Relaxed crystal structures

AlB4 (P6/mmm), relaxed in r2SCAN:
{"group": "P6/mmm", "cell": {"a": 3.042, "c": 4.904}, "sites": [["Al", "1a", 0, 0, 0], ["B", "4h", "1/3", "2/3", 0.3049]]}

LiB4 (Immm), relaxed in r2SCAN:
{"group": "Immm", "cell": {"a": 5.466, "b": 5.802, "c": 2.214}, "sites": [["Li", "2a", 0, 0, 0], ["B", "8n", 0.1713, 0.3518, 0]]}

BeB4 (Immm), no spin, relaxed in r2SCAN:
{"group": "Immm", "cell": {"a": 4.66, "b": 5.17, "c": 2.966}, "sites": [["Be", "2a", 0, 0, 0], ["B", "8n", 0.2117, 0.3368, 0]]}

NpB4 (P4/mbm), relaxed in r2SCAN:
{"group": "P4/mbm", "cell": {"a": 7.129, "c": 4.056}, "sites": [["Np", "4g", 0.3169, 0.8169, 0], ["B", "4e", 0, 0, 0.2021], ["B", "4h", 0.0873, 0.5873, 0.5], ["B", "8j", 0.1759, 0.0397, 0.5]]}

TiB4 (Immm), relaxed in PBEsol:
{"group": "Immm", "cell": {"a": 5.009, "b": 5.642, "c": 2.982}, "sites": [["Ti", "2a", 0, 0, 0], ["B", "8n", 0.1897, 0.3397, 0]]}

BeB4 (I4/m), relaxed in r2SCAN:
{"group": "I4/m", "cell": {"a": 4.654, "c": 2.866}, "sites": [["Be", "2a", 0, 0, 0], ["B", "8h", 0.1882, 0.4059, 0]]}

BeB4 (Im-3m), relaxed in r2SCAN:
{"group": "Im-3m", "cell": {"a": 4.116}, "sites": [["Be", "2a", 0, 0, 0], ["B", "8c", 0.25, 0.25, 0.25]]}
